Relaxed structures from a DFT study of gaseous Ti(vinyl)Cl3; name: trichloro(vinyl)titanium

They can include metastable forms and fragments. An ion may have rearranged or come apart. Learned potentials proposed many of the starting structures.

The neutral form of Ti(vinyl)Cl3 (2 C, 3 Cl, 3 H and 1 Ti atoms, singlet), relaxed in ωB97X-D3(BJ):
9
pbc="F F F"
Ti -0.83 1.003 -0.292
C 1.195 -0.98 0.508
C 0.038 -0.798 -0.128
H 1.655 -1.963 0.584
H 1.732 -0.163 0.979
H -0.477 -1.644 -0.584
Cl -0.983 1.339 -2.432
Cl -2.774 0.753 0.643
Cl 0.443 2.453 0.723

The cation of Ti(vinyl)Cl3 (2 C, 3 Cl, 3 H and 1 Ti atoms, charge +1, doublet), relaxed in ωB97X-D3(BJ):
9
pbc="F F F"
Ti -0.675 1.081 0.521
C 0.93 -0.819 0.03
C 0.001 -0.759 -0.929
H 0.988 -1.705 0.654
H 1.692 -0.05 0.16
H -0.73 -1.527 -1.154
Cl -0.215 0.701 -1.87
Cl -2.64 0.543 1.193
Cl 0.649 2.535 1.396

The anion of Ti(vinyl)Cl3 (2 C, 3 Cl, 3 H and 1 Ti atoms, charge -1, doublet), relaxed in ωB97X-D3(BJ):
9
pbc="F F F"
Ti -0.874 1.043 -0.322
C 1.257 -1.044 0.55
C 0.11 -0.784 -0.084
H 1.685 -2.047 0.615
H 1.826 -0.256 1.038
H -0.387 -1.648 -0.544
Cl -1.137 1.407 -2.579
Cl -2.988 0.816 0.561
Cl 0.508 2.514 0.766

The neutral form of Ti(vinyl)Cl2 (2 C, 2 Cl, 3 H and 1 Ti atoms, doublet), relaxed in ωB97X-D3(BJ):
8
pbc="F F F"
Ti -0.062 0.725 -0.931
C 0.252 -0.93 0.697
C -0.53 0.124 0.924
H 0.415 -1.8 1.329
H 0.876 -1.009 -0.224
H -1.135 0.22 1.817
Cl -1.816 1.28 -2.16
Cl 2 1.39 -1.451

The cation of Ti(vinyl)Cl2 (2 C, 2 Cl, 3 H and 1 Ti atoms, charge +1, singlet), relaxed in ωB97X-D3(BJ):
8
pbc="F F F"
Ti -0.423 -0.192 -1.065
C 0.073 0.812 0.924
C 0.48 -0.411 0.631
H -0.535 1.431 0.21
H 0.24 1.388 1.831
H 1.064 -1.104 1.224
Cl 1.047 -0.263 -2.588
Cl -1.945 -1.661 -1.167

The anion of Ti(vinyl)Cl2 (2 C, 2 Cl, 3 H and 1 Ti atoms, charge -1, triplet), relaxed in ωB97X-D3(BJ):
8
pbc="F F F"
Ti -0.268 0.748 -1.387
C 0.489 -0.752 1.23
C -0.49 -0.099 0.582
H 0.373 -1.182 2.23
H 1.473 -0.89 0.781
H -1.428 -0.035 1.152
Cl -2.075 1.845 -2.405
Cl 1.926 0.366 -2.184
